Relaxed structures: Pm-3m NiAl(110) on Cmcm CrB(010)

3 cells of NiAl(110) on 4 of CrB(010), with [1-10] along [101]; the film is strained by +1.6% and −4.3% in the plane and +1.9% along its normal. The learned potential PET-MAD placed the film on the substrate, for up to three pairs of terminations. DFT then relaxed up to 6 Å on each side of the interface, with the rest of the substrate held and the rest of the film rigid, and the same atoms of each slab alone.

The interface (18 Al, 24 B, 24 Cr and 18 Ni atoms), relaxed in r2SCAN+rVV10:
84
Lattice="2.8986 2.9047 0 -5.7972 5.8094 0 0 0 35.84" pbc="T T F"
B -0.722 2.905 6.749
B 2.176 2.904 6.749
B -3.621 5.809 6.749
B -0.722 5.809 6.749
Cr 0.727 1.452 7.101
Cr -2.172 4.357 7.101
Cr 0.727 4.357 7.101
Cr -2.172 7.262 7.101
Cr -0.725 2.903 8.826
Cr 2.174 2.903 8.826
Cr -3.623 5.808 8.826
Cr -0.725 5.808 8.826
B 0.724 1.451 9.377
B -2.174 4.356 9.377
B 0.724 4.356 9.377
B -2.174 7.26 9.377
B -0.725 1.452 10.435
B -3.624 4.357 10.435
B -0.725 4.357 10.435
B -3.624 7.261 10.435
Cr -2.174 2.905 11.053
Cr 0.725 2.905 11.053
Cr -5.073 5.809 11.053
Cr -2.174 5.809 11.053
Cr -0.723 1.454 12.683
Cr -3.627 4.357 12.685
Cr -0.725 4.357 12.678
Cr -3.623 7.262 12.687
B -2.174 2.906 13.302
B 0.724 2.907 13.301
B -5.072 5.808 13.311
B -2.176 5.809 13.306
B -0.722 2.912 14.319
B 2.171 2.904 14.319
B -3.624 5.811 14.33
B -0.726 5.805 14.317
Cr 0.723 1.454 14.939
Cr -2.174 4.36 14.938
Cr 0.728 4.363 14.937
Cr -2.177 7.255 14.956
Cr -0.734 5.785 16.549
Cr -0.707 2.924 16.574
Cr 2.15 2.9 16.557
Cr -3.605 5.828 16.579
B 0.713 1.421 17.087
B -2.208 4.347 17.083
B 0.732 4.368 17.091
B -2.12 7.314 17.156
Ni -3.431 4.155 18.745
Ni -5.294 6.024 18.754
Ni -1.473 2.167 18.878
Al 0.935 2.692 18.86
Al -0.953 4.587 18.857
Al -2.944 6.513 18.946
Al -0.496 1.201 20.89
Al -2.442 3.153 20.886
Ni -0.006 3.644 20.871
Al -4.38 5.069 20.901
Ni -1.956 5.544 20.882
Ni -3.908 7.496 20.885
Al 0.937 2.656 22.949
Ni -3.409 4.104 22.95
Al -0.992 4.59 22.948
Al -2.927 6.526 22.947
Ni -1.477 2.171 22.953
Ni -5.344 6.043 22.95
Al -0.507 1.206 25.001
Al -2.44 3.142 25.001
Ni -0.024 3.626 25.01
Al -4.372 5.079 25.001
Ni -1.956 5.562 25.01
Ni -3.889 7.498 25.01
Ni -1.472 2.176 27.016
Ni -3.404 4.112 27.016
Ni -5.336 6.049 27.016
Al 0.944 2.66 27.065
Al -0.989 4.597 27.065
Al -2.921 6.533 27.065
Ni -0.019 3.632 29.03
Ni -1.951 5.569 29.03
Ni -3.884 7.505 29.03
Al -0.503 1.212 29.168
Al -2.435 3.148 29.168
Al -4.368 5.085 29.168

The strained slab of Pm-3m NiAl(110) alone (18 Al and 18 Ni atoms), relaxed in r2SCAN+rVV10:
36
Lattice="2.8986 2.9047 0 -5.7972 5.8094 0 0 0 24" pbc="T T F"
Al 0.937 2.657 6.768
Al -0.995 4.594 6.768
Al -2.928 6.53 6.768
Ni -1.478 2.173 6.967
Ni -3.411 4.11 6.967
Ni -5.343 6.046 6.967
Al -0.512 1.205 8.923
Al -2.445 3.141 8.923
Ni -0.029 3.625 8.912
Al -4.377 5.078 8.923
Ni -1.962 5.562 8.912
Ni -3.894 7.498 8.912
Ni -1.479 2.173 10.966
Al 0.937 2.657 10.971
Ni -3.411 4.109 10.966
Al -0.996 4.593 10.971
Ni -5.344 6.045 10.966
Al -2.928 6.529 10.971
Al -0.513 1.204 13.02
Al -2.446 3.14 13.02
Ni -0.03 3.624 13.03
Al -4.378 5.077 13.02
Ni -1.962 5.56 13.03
Ni -3.895 7.497 13.03
Ni -1.478 2.174 15.035
Ni -3.41 4.111 15.035
Ni -5.343 6.047 15.035
Al 0.938 2.659 15.084
Al -0.995 4.595 15.084
Al -2.927 6.532 15.084
Ni -0.025 3.631 17.049
Ni -1.957 5.567 17.049
Ni -3.89 7.504 17.049
Al -0.509 1.21 17.187
Al -2.441 3.147 17.187
Al -4.374 5.083 17.187

The interface (18 Al, 24 B, 24 Cr and 18 Ni atoms), relaxed in r2SCAN+rVV10:
84
Lattice="2.8986 2.9047 0 -5.7972 5.8094 0 0 0 35.84" pbc="T T F"
Cr -0.726 2.903 6.785
Cr 2.173 2.903 6.785
Cr -3.624 5.808 6.785
Cr -0.726 5.808 6.785
B 0.725 1.45 7.215
B -2.173 4.355 7.215
B 0.725 4.355 7.215
B -2.173 7.259 7.215
B -0.725 1.452 8.301
B -3.623 4.357 8.301
B -0.725 4.357 8.301
B -3.623 7.261 8.301
Cr -2.173 2.907 8.947
Cr 0.726 2.907 8.947
Cr -5.072 5.811 8.947
Cr -2.173 5.811 8.947
Cr -0.724 1.453 10.55
Cr -3.622 4.357 10.55
Cr -0.724 4.357 10.55
Cr -3.622 7.262 10.55
B -2.174 2.905 11.173
B 0.725 2.905 11.173
B -5.073 5.809 11.173
B -2.174 5.809 11.173
B -0.725 2.905 12.19
B 2.174 2.905 12.19
B -3.623 5.809 12.19
B -0.725 5.809 12.19
Cr 0.722 1.451 12.828
Cr -2.178 4.358 12.813
Cr 0.728 4.356 12.813
Cr -2.171 7.263 12.828
Cr -0.722 2.896 14.413
Cr 2.185 2.895 14.442
Cr -3.635 5.819 14.441
Cr -0.728 5.818 14.412
B -2.187 4.357 15.047
B 0.737 4.357 15.048
B 0.724 1.444 15.113
B -2.174 7.27 15.113
B -0.725 4.357 16.038
B -0.726 1.448 16.119
B -3.623 4.362 16.119
B -3.624 7.262 16.131
Cr -2.175 2.905 16.607
Cr 0.69 2.946 16.624
Cr -2.141 5.768 16.623
Cr -5.073 5.81 16.754
Ni -0.992 1.703 18.381
Ni -3.362 4.108 18.383
Al -0.728 4.358 18.458
Al 1.236 2.381 18.941
Al -2.695 6.338 18.937
Ni -5.076 5.811 19.105
Al -2.178 2.905 20.492
Al -0.305 1.027 20.894
Ni 0.174 3.452 20.887
Al -4.053 4.785 20.894
Ni -1.634 5.265 20.885
Ni -3.627 7.263 20.945
Ni -1.244 1.968 22.884
Al 1.188 2.435 22.931
Ni -3.115 3.843 22.884
Al -0.731 4.357 22.932
Ni -5.078 5.809 22.885
Al -2.648 6.279 22.931
Al -0.248 0.968 24.961
Al -2.181 2.905 24.961
Ni 0.235 3.388 24.971
Al -4.113 4.841 24.961
Ni -1.697 5.324 24.971
Ni -3.63 7.261 24.971
Ni -1.213 1.938 26.977
Al 1.203 2.423 27.025
Ni -3.145 3.875 26.977
Al -0.73 4.359 27.025
Ni -5.077 5.811 26.977
Al -2.662 6.296 27.025
Ni 0.24 3.395 28.99
Ni -1.692 5.331 28.99
Ni -3.624 7.268 28.99
Al -0.244 0.974 29.128
Al -2.176 2.911 29.128
Al -4.109 4.847 29.128
